Relaxed structures: P21/c Co2Al9(001) on Fm-3m TiC(100)

1 cell of Co2Al9(001) on 4 of TiC(100), with [010] along [011]; the film is strained by −0.1% and −1.6% in the plane and +0.7% along its normal. The learned potential PET-MAD placed the film on the substrate, for up to three pairs of terminations. DFT then relaxed up to 6 Å on each side of the interface, with the rest of the substrate held and the rest of the film rigid, and the same atoms of each slab alone.

The interface (27 Al, 24 C, 6 Co and 24 Ti atoms), relaxed in r2SCAN+rVV10:
81
Lattice="6.1178 0 0 0 6.1178 0 0 0 38.4" pbc="T T F"
C 3.058 0 7.068
C 6.117 0 7.068
C 3.058 3.059 7.068
C 6.117 3.059 7.068
Ti 1.528 1.53 7.168
Ti 4.587 1.53 7.168
Ti 1.528 4.589 7.168
Ti 4.587 4.589 7.168
C 1.528 1.529 9.241
C 4.587 1.529 9.241
C 1.528 4.588 9.241
C 4.587 4.588 9.241
Ti 3.058 0.002 9.258
Ti 6.117 0.002 9.258
Ti 3.058 3.061 9.258
Ti 6.117 3.061 9.258
Ti 1.528 1.532 11.402
Ti 4.587 1.532 11.402
C 0 3.058 11.394
C 3.059 3.058 11.394
Ti 1.528 4.591 11.402
Ti 4.587 4.591 11.402
C 0 6.117 11.394
C 3.059 6.117 11.394
Ti 0 0 13.548
Ti 3.058 0.001 13.547
Ti 3.059 3.06 13.548
Ti 6.117 3.059 13.547
C 1.529 1.531 13.564
C 4.589 1.531 13.564
C 1.528 4.589 13.563
C 4.588 4.588 13.563
C 3.059 0 15.726
C 6.117 0.001 15.738
Ti 1.528 1.532 15.683
Ti 4.592 1.531 15.683
C 3.059 3.059 15.739
Ti 1.527 4.587 15.683
Ti 4.591 4.587 15.683
C 0.001 3.059 15.756
Ti 0 0.001 17.776
Ti 0 3.059 17.819
Ti 3.062 3.06 17.775
Ti 3.059 6.117 17.754
C 1.534 1.528 17.899
C 4.588 1.523 17.902
C 1.532 4.593 17.894
C 4.582 4.589 17.897
Al 4.533 1.353 19.902
Al 1.729 1.495 19.891
Al 4.437 4.657 19.895
Al 1.568 4.781 19.884
Al 6.114 3.051 21.043
Co 3.066 6.1 21.352
Al 1.061 0.917 22.429
Al 2.159 4.023 22.405
Al 4.015 2 22.541
Al 4.995 5.045 22.572
Co 0.016 2.994 23.316
Al 3.099 6.036 24.211
Al 5.625 1.042 24.619
Al 1.92 2.391 24.612
Al 0.725 4.784 24.586
Al 4.442 3.518 24.945
Co 1.419 0.409 26.005
Al 3.545 1.335 26.555
Al 2.472 4.435 26.554
Al 0.49 2.489 26.862
Al 5.543 5.513 26.899
Co 4.481 3.424 27.424
Al 1.377 0.377 28.455
Al 4.995 1.412 28.824
Al 2.621 2.743 28.753
Al 3.723 5.175 28.823
Al 0.066 3.908 29.157
Co 3.08 0.805 30.232
Al 1.254 2.065 31.019
Al 1.664 5.253 31.028
Al 4.269 2.529 31.247
Al 4.71 5.656 31.325
Co 6.061 3.866 31.456

The strained slab of P21/c Co2Al9(001) alone (27 Al and 6 Co atoms), relaxed in r2SCAN+rVV10:
33
Lattice="6.1178 0 0 0 6.1178 0 0 0 25.6" pbc="T T F"
Al 3.713 4.195 7.228
Al 1.148 5.46 7.159
Al 5.023 0.606 7.306
Al 2.454 1.956 7.256
Al 6.102 3.051 7.741
Co 3.048 6.109 8.505
Al 0.945 0.927 9.334
Al 2.078 4.005 9.332
Al 4.019 2.065 9.493
Al 5.091 5.103 9.495
Co 0.007 3.024 10.168
Al 3.095 6.055 11.12
Al 1.9 2.384 11.538
Al 5.631 1.06 11.577
Al 0.71 4.777 11.552
Al 4.45 3.513 11.875
Co 1.432 0.413 12.942
Al 3.558 1.339 13.493
Al 2.485 4.439 13.492
Al 0.503 2.493 13.799
Al 5.557 5.517 13.836
Co 4.494 3.428 14.362
Al 1.391 0.381 15.393
Al 2.634 2.747 15.69
Al 5.008 1.416 15.761
Al 3.736 5.179 15.761
Al 0.079 3.912 16.095
Co 3.093 0.809 17.17
Al 1.267 2.069 17.957
Al 1.677 5.257 17.965
Al 4.282 2.533 18.185
Al 4.723 5.66 18.263
Co 6.074 3.87 18.393

The interface (27 Al, 24 C, 6 Co and 24 Ti atoms), relaxed in r2SCAN+rVV10:
81
Lattice="6.1178 0 0 0 6.1178 0 0 0 38.4" pbc="T T F"
C 3.058 0 7.253
C 6.117 0 7.253
C 3.058 3.059 7.253
C 6.117 3.059 7.253
Ti 1.528 1.53 7.353
Ti 4.587 1.53 7.353
Ti 1.528 4.589 7.353
Ti 4.587 4.589 7.353
Ti 3.058 0.002 9.443
Ti 6.117 0.002 9.443
C 1.528 1.529 9.426
C 4.587 1.529 9.426
Ti 3.058 3.061 9.443
Ti 6.117 3.061 9.443
C 1.528 4.588 9.426
C 4.587 4.588 9.426
Ti 1.528 1.532 11.587
Ti 4.587 1.532 11.587
C 0 3.058 11.579
C 3.059 3.058 11.579
Ti 1.528 4.591 11.587
Ti 4.587 4.591 11.587
C 0 6.117 11.579
C 3.059 6.117 11.579
Ti 3.061 0 13.743
C 1.535 1.528 13.749
C 4.592 1.529 13.748
Ti 0.005 3.055 13.741
Ti 3.064 3.057 13.739
C 4.59 4.587 13.744
Ti 0.005 6.116 13.736
C 1.534 4.587 13.75
Ti 1.545 1.529 15.89
Ti 4.596 1.526 15.88
C 0.009 3.054 15.912
C 3.065 3.054 15.927
Ti 1.543 4.576 15.877
Ti 4.59 4.585 15.874
C 0.015 6.111 15.897
C 3.068 6.116 15.933
Ti 0.037 6.086 17.923
Ti 3.073 0.005 18.011
Ti 3.08 3.055 18.007
Ti 6.113 3.054 17.979
C 1.554 1.516 18.116
C 4.617 1.527 18.062
C 1.531 4.593 18.094
C 4.586 4.584 18.051
Al 5.239 1.273 19.982
Co 1.508 1.72 19.984
Al 1.379 4.306 20.094
Al 4.652 4.799 20.055
Al 3.341 2.675 20.957
Co 5.62 3.133 21.308
Al 2.586 0.114 21.844
Al 1.329 2.385 22.544
Al 0.34 4.912 22.549
Al 5.037 1.159 22.704
Al 4.081 3.737 23.138
Co 0.887 0.538 24.028
Al 2.999 1.52 24.566
Al 1.985 4.607 24.585
Al 6.095 2.643 24.886
Al 5.058 5.674 24.938
Co 3.978 3.622 25.498
Al 0.879 0.534 26.543
Al 2.048 2.979 26.844
Al 4.458 1.655 26.888
Al 3.253 5.372 26.885
Al 5.651 4.112 27.296
Co 2.554 1.025 28.246
Al 0.441 1.969 28.91
Al 1.503 5.075 28.906
Al 4.613 0.056 29.097
Al 3.486 3.112 29.073
Co 5.585 4.059 29.849
Al 2.523 0.979 30.671
Al 5.004 2.122 31.148
Al 1.416 3.437 31.089
Al 3.713 4.692 31.242
Al 0.148 5.949 31.189

The strained slab of P21/c Co2Al9(001) alone (27 Al and 6 Co atoms), relaxed in r2SCAN+rVV10:
33
Lattice="6.1178 0 0 0 6.1178 0 0 0 25.6" pbc="T T F"
Co 2.564 0.103 7.144
Al 0.855 1.56 7.265
Al 1.082 4.538 7.284
Al 3.977 1.823 7.513
Al 4.215 4.742 7.565
Co 5.688 3.142 8.384
Al 2.66 0.049 9.45
Al 1.471 2.511 9.786
Al 5.237 1.212 9.879
Al 0.217 4.824 9.887
Al 3.974 3.553 10.16
Co 0.965 0.517 11.215
Al 2.063 4.574 11.75
Al 3.088 1.48 11.771
Al 0.041 2.631 12.07
Al 5.053 5.656 12.088
Co 4.038 3.556 12.659
Al 0.939 0.468 13.704
Al 4.519 1.589 14.049
Al 2.109 2.913 14.005
Al 3.314 5.306 14.046
Al 5.711 4.046 14.457
Co 2.615 0.96 15.407
Al 0.502 1.903 16.071
Al 1.564 5.01 16.067
Al 3.547 3.046 16.234
Al 4.674 6.108 16.258
Co 5.646 3.993 17.01
Al 2.583 0.914 17.832
Al 1.477 3.372 18.25
Al 5.065 2.056 18.309
Al 0.208 5.884 18.35
Al 3.773 4.626 18.403
